Relaxed surfaces of Gd4Bi3 (I-43d)

Miller indices refer to the conventional cell with roughly a = 9.4 Å. A slab's termination, or an adsorbate's site, needn't be the most stable one. Unless it was free, the lattice is the bulk crystal's, which may come from another functional.

A (100) slab (36 Bi and 48 Gd atoms, net moment 372 μB), relaxed in r2SCAN+rVV10 with the first 34 atoms held:
84
Lattice="9.4306 0 0 0 18.8613 0 0 0 29.5259" pbc="T T F"
Gd 5.424 4.007 12.405
Gd 8.722 5.424 12.405
Gd 5.424 13.438 12.405
Gd 8.722 14.854 12.405
Bi 2.358 4.715 12.876
Bi 2.358 14.146 12.876
Gd 1.649 1.649 13.346
Gd 3.066 7.781 13.346
Gd 1.649 11.08 13.346
Gd 3.066 17.212 13.346
Bi 4.715 1.179 14.055
Bi 0 8.252 14.055
Bi 4.715 10.609 14.055
Bi 0 17.682 14.055
Gd 7.781 1.649 14.763
Gd 6.365 7.781 14.763
Gd 7.781 11.08 14.763
Gd 6.365 17.212 14.763
Bi 7.073 4.715 15.233
Bi 7.073 14.146 15.233
Gd 4.007 4.007 15.704
Gd 0.708 5.424 15.704
Gd 4.007 13.438 15.704
Gd 0.708 14.854 15.704
Bi 1.179 2.358 16.412
Bi 3.536 7.073 16.412
Bi 1.179 11.788 16.412
Bi 3.536 16.504 16.412
Gd 4.007 0.708 17.121
Gd 0.708 8.722 17.121
Gd 4.007 10.139 17.121
Gd 0.708 18.153 17.121
Bi 7.073 0 17.591
Bi 7.073 9.431 17.591
Gd 4.065 10.175 8.045
Gd 0.651 18.116 8.046
Bi 7.083 9.445 8.097
Bi 7.063 18.847 8.097
Gd 7.715 2.969 8.825
Gd 6.432 6.461 8.826
Gd 7.719 12.424 8.814
Gd 6.427 15.868 8.815
Bi 4.646 13.106 9.113
Bi 0.07 15.185 9.113
Bi 4.676 3.741 9.171
Bi 0.039 5.689 9.171
Gd 1.706 3.028 10.083
Gd 3.01 6.402 10.083
Gd 1.646 12.507 10.132
Gd 3.07 15.784 10.132
Bi 2.377 9.447 10.576
Bi 2.339 18.845 10.576
Gd 5.337 0.782 10.758
Gd 8.809 8.649 10.758
Gd 5.447 10.157 10.987
Gd 8.699 18.135 10.987
Bi 8.268 11.728 11.74
Bi 5.878 16.564 11.74
Bi 8.227 2.329 11.755
Bi 5.919 7.102 11.755
Gd 7.769 3.031 17.946
Gd 6.378 6.399 17.946
Gd 7.769 12.461 17.946
Gd 6.376 15.831 17.946
Bi 4.626 3.649 18.935
Bi 0.09 5.781 18.935
Bi 4.626 13.08 18.935
Bi 0.088 15.212 18.935
Gd 1.485 2.91 19.519
Gd 3.231 6.52 19.519
Gd 1.484 12.342 19.519
Gd 3.229 15.95 19.519
Bi 2.359 0 19.933
Bi 2.356 9.43 19.933
Gd 5.439 0.85 20.313
Gd 8.706 8.58 20.313
Gd 5.436 10.281 20.313
Gd 8.71 18.01 20.313
Gd 7.073 4.715 20.771
Gd 7.072 14.146 20.774
Bi 8.308 2.03 21.26
Bi 5.838 7.401 21.26
Bi 8.307 11.46 21.26
Bi 5.838 16.831 21.259

A (100) slab (18 Bi and 24 Gd atoms, net moment 186 μB), relaxed in r2SCAN+rVV10 with the first 17 atoms held:
42
Lattice="9.4306 0 0 0 9.4306 0 0 0 29.0555" pbc="T T F"
Gd 0.708 0.708 11.935
Gd 8.722 4.007 11.935
Bi 0 7.073 12.405
Gd 3.066 6.365 12.876
Gd 6.365 7.781 12.876
Bi 3.536 0 13.584
Bi 5.894 4.715 13.584
Gd 6.365 1.649 14.293
Gd 3.066 3.066 14.293
Bi 0 2.358 14.763
Gd 8.722 5.424 15.233
Gd 0.708 8.722 15.233
Bi 2.358 5.894 15.942
Bi 7.073 8.252 15.942
Gd 5.424 5.424 16.65
Gd 4.007 8.722 16.65
Bi 4.715 2.358 17.121
Bi 4.715 2.358 7.721
Gd 7.656 1.761 8.36
Gd 1.774 2.954 8.36
Bi 8.489 4.745 8.728
Bi 0.942 9.401 8.728
Gd 1.679 6.449 9.661
Gd 7.752 7.697 9.661
Bi 4.715 7.073 10.069
Gd 3.976 0.616 10.322
Gd 5.455 4.099 10.322
Bi 7.01 1.188 11.288
Bi 2.421 3.527 11.288
Gd 7.789 1.668 17.65
Gd 1.642 3.047 17.65
Bi 8.264 4.815 18.255
Bi 1.166 9.331 18.255
Gd 1.751 6.28 19.112
Gd 7.68 7.866 19.112
Bi 4.715 7.073 19.479
Gd 4.02 0.678 19.876
Gd 5.41 4.037 19.876
Bi 6.994 1.286 20.833
Bi 2.437 3.429 20.833
Gd 0.636 0.789 21.088
Gd 8.794 3.926 21.088

A (310) slab (24 Bi and 32 Gd atoms, net moment 248 μB), relaxed in r2SCAN+rVV10 with the first 25 atoms held:
56
Lattice="9.4306 0 0 -4.7153 14.9111 0 0 0 27.0114" pbc="T T F"
Bi -2.358 7.828 11.791
Bi 0 11.556 11.791
Gd 0.708 2.086 11.866
Gd 4.007 7.008 12.013
Gd 1.649 14.463 12.013
Bi 1.179 5.219 12.163
Gd 4.007 3.43 12.314
Gd -3.066 10.886 12.314
Bi 7.073 2.609 12.536
Gd 0.708 8.352 12.461
Bi 4.715 13.793 12.536
Gd -1.649 14.015 13.357
Bi 3.536 9.692 13.654
Gd -1.649 5.369 13.952
Bi 2.358 1.864 14.773
Bi 4.715 5.592 14.773
Gd 0.708 11.033 14.848
Gd 8.722 1.043 14.995
Gd 6.365 8.499 14.995
Bi 1.179 14.166 15.146
Gd 1.649 4.921 15.296
Gd 4.007 12.377 15.296
Gd 5.424 2.387 15.443
Bi 0 7.828 15.518
Bi -2.358 11.556 15.518
Bi -1.199 6.788 7.789
Gd 2.914 2.28 8.27
Bi -0.09 2.685 8.719
Bi 2.279 13.689 8.791
Gd 5.542 7.99 8.898
Bi -3.354 11.178 9.043
Gd 1.491 5.616 9.05
Gd -0.701 13.033 9.139
Bi 4.616 4.746 9.34
Gd 6.344 1.819 9.365
Gd -0.591 9.385 9.396
Gd -4.172 14.306 9.446
Bi 2.458 8.525 9.578
Gd 7.649 5.052 10.353
Gd 3.109 11.303 10.744
Bi 3.506 0.704 10.757
Bi 8.22 3.753 16.562
Gd 3.086 8.13 16.615
Gd -1.624 14.322 16.913
Gd -0.787 9.993 17.839
Bi 2.227 10.903 17.831
Gd 1.683 2.62 17.932
Gd 5.239 5.028 17.859
Bi -4.603 14.576 18.005
Gd 1.746 13.976 18.121
Gd -0.721 6.356 18.158
Gd 5.319 11.26 18.213
Bi 6.01 8.151 18.282
Bi 2.259 5.675 18.51
Bi 4.652 1.727 18.623
Gd 7.701 2.153 19.057

A (211) slab (18 Bi and 24 Gd atoms, net moment 186 μB), relaxed in r2SCAN+rVV10 with the first 18 atoms held:
42
Lattice="8.1672 0 0 0 13.3369 0 0 0 26.7404" pbc="T T F"
Gd 3.675 0 11.35
Gd 7.758 6.668 11.35
Gd 5.036 9.001 11.54
Gd 0.952 11.005 11.54
Gd 2.588 3.334 12.118
Gd 6.672 3.334 12.118
Bi 0.681 0.834 12.6
Bi 4.764 5.835 12.6
Gd 2.313 7.67 13.465
Gd 6.397 12.335 13.465
Bi 7.487 9.169 13.562
Bi 3.403 10.836 13.562
Bi 4.764 1.667 14.043
Bi 0.681 5.001 14.043
Gd 2.313 0 15.2
Gd 6.397 6.668 15.2
Gd 7.758 2.332 15.39
Gd 3.675 4.336 15.39
Gd 2.371 2.144 7.998
Gd 6.455 4.525 7.998
Bi 6.041 7.582 8.56
Gd 8.119 9.927 8.556
Gd 4.036 10.078 8.556
Bi 1.957 12.423 8.56
Gd 7.813 1.017 9.644
Gd 3.729 5.652 9.644
Bi 4.842 2.482 9.706
Bi 0.758 4.186 9.706
Bi 2.076 8.295 10.213
Bi 6.159 11.71 10.213
Gd 1.212 9.939 16.102
Gd 5.295 10.066 16.102
Bi 3.317 7.487 16.424
Bi 7.401 12.518 16.424
Gd 4.903 0.996 17.216
Gd 0.819 5.673 17.216
Bi 2.134 2.692 17.53
Bi 6.217 3.976 17.53
Bi 7.424 8.397 17.98
Bi 3.34 11.609 17.98
Gd 1.086 0.108 18.57
Gd 5.17 6.561 18.57

A (321) slab (30 Bi and 40 Gd atoms, net moment 310 μB), relaxed in r2SCAN+rVV10 with the first 31 atoms held:
70
Lattice="8.1672 0 0 -2.7224 20.3725 0 0 0 29.4969" pbc="T T F"
Bi 0.681 15.097 12.164
Gd 5.036 6.401 12.352
Gd 3.675 16.588 12.352
Gd 0.952 8.369 12.731
Bi 4.764 3.092 12.794
Gd 3.675 10.695 12.985
Bi 2.042 19.099 13.425
Gd 2.313 4.731 13.991
Bi 0.681 2.001 14.055
Gd -0.409 17.244 14.246
Bi -0.681 6.185 14.37
Bi 0.681 11.278 14.37
Gd -1.495 13.824 14.37
Gd 2.588 13.824 14.37
Bi 3.403 7.822 14.685
Gd 6.397 9.312 14.873
Gd 5.036 19.498 14.873
Gd 3.675 1.093 15.251
Bi 4.764 16.189 15.315
Gd 6.397 3.419 15.506
Bi 4.764 11.823 15.945
Gd 2.313 17.828 16.512
Bi 0.681 15.097 16.575
Gd 2.313 9.968 16.766
Bi 3.403 4.002 16.89
Gd 1.227 6.548 16.89
Gd 5.311 6.548 16.89
Bi -0.681 19.281 16.89
Bi 6.125 0.546 17.205
Gd 0.952 2.036 17.393
Gd -0.409 12.222 17.393
Gd 6.422 2.674 8.235
Bi 3.545 16.393 8.964
Bi 5.948 5.63 9.146
Gd 4.793 19.259 9.109
Bi 4.609 0.363 9.215
Bi 0.791 1.828 9.567
Gd -0.059 7.902 9.604
Gd 3.981 8.104 9.658
Gd 3.648 3.447 9.922
Gd 2.402 13.669 10.013
Bi 1.923 10.426 10.07
Gd -1.793 15.68 10.27
Gd 1.067 17.898 10.393
Bi 2.061 5.981 10.931
Gd -0.43 4.147 11.534
Gd -0.422 12.014 11.506
Bi 6.15 9.31 11.575
Gd 6.672 0.708 11.813
Bi -1.993 18.524 11.819
Gd 2.62 0.687 11.884
Bi 4.809 13.448 11.871
Bi -0.786 8.933 17.814
Gd 3.696 14.194 17.77
Gd -1.773 16.498 18.015
Bi 7.413 4.627 18.491
Gd 4.875 10.549 18.933
Gd 5.038 2.679 19.162
Bi 3.421 7.629 19.246
Bi 3.338 17.157 19.431
Gd 1.185 19.573 19.43
Gd 5.451 19.681 19.491
Bi 2.142 12.168 19.556
Gd 2.15 4.7 19.715
Bi 6.232 13.409 19.811
Gd 0.855 15.139 19.804
Gd 1.131 9.41 20.048
Bi 2.187 1.645 20.39
Bi -0.72 17.648 21.042
Gd 5.181 15.749 21.305

A (411) slab (30 Bi and 40 Gd atoms, net moment 310 μB), relaxed in r2SCAN+rVV10 with the first 28 atoms held:
70
Lattice="13.3369 0 0 -6.6685 14.1459 0 0 0 27.0524" pbc="T T F"
Bi -4.168 12.574 11.414
Gd 6.668 3.852 11.583
Gd 3.334 5.106 12.026
Bi 5.835 7.073 11.97
Gd 11.005 2.594 12.136
Gd 7.67 9.667 12.136
Bi 5.001 11.395 12.248
Bi -2.501 8.645 12.526
Gd 6.668 14.068 12.694
Gd 3.334 1.177 13.137
Bi 0.834 3.144 13.081
Gd -1.002 5.737 13.247
Gd 2.332 12.81 13.247
Bi 1.667 7.466 13.359
Bi 9.169 4.715 13.637
Gd 0 10.139 13.805
Gd -3.334 11.393 14.249
Bi -0.834 13.36 14.193
Gd 7.67 1.808 14.358
Gd 4.336 8.881 14.358
Bi 5.001 3.536 14.471
Bi 10.836 0.786 14.749
Gd 6.668 6.21 14.917
Bi 7.502 9.431 15.304
Gd -3.334 7.464 15.36
Gd 2.332 4.951 15.47
Gd 5.667 12.024 15.47
Bi -5.001 13.753 15.582
Gd 4.44 4.177 8.122
Bi 7.49 4.701 8.532
Gd 5.74 7.257 8.944
Bi 8.277 9.083 8.896
Gd 2.245 0.29 8.989
Gd 9.899 2.798 8.995
Bi 2.544 6.438 9.077
Bi 12.452 0.785 9.511
Gd 6.648 11.731 9.471
Gd 1.019 3.46 9.907
Bi -1.635 5.08 10.021
Gd -2.473 10.409 9.971
Gd 3.311 12.914 9.979
Bi 4.181 2.27 10.384
Gd 0.001 7.708 10.521
Bi 0.761 10.935 10.553
Gd 9.073 6.54 10.775
Gd 3.314 9.034 10.95
Gd -0.992 13.557 11.058
Bi 8.3 1.147 11.171
Bi 2.437 11.099 15.83
Gd 0.022 2.29 16.005
Bi -0.857 5.518 16.358
Gd 0.976 8.162 16.513
Gd 4.342 0.985 16.594
Bi -1.672 9.795 16.609
Gd 9.868 3.52 16.697
Bi 4.007 7.069 17.163
Gd -0.151 12.426 17.338
Bi 7.449 1.449 17.614
Gd 5.786 4.196 17.565
Gd -4.287 11.208 17.589
Gd 3.463 13.811 17.646
Bi 8.365 6.037 17.811
Gd 6.575 8.548 18.056
Bi 2.693 3.095 18.171
Gd 3.413 9.991 18.448
Gd 1.144 0.214 18.745
Bi 5.992 11.715 18.759
Bi 11.751 1.999 18.933
Gd 0.142 4.411 18.939
Bi -2.586 13.282 19.166
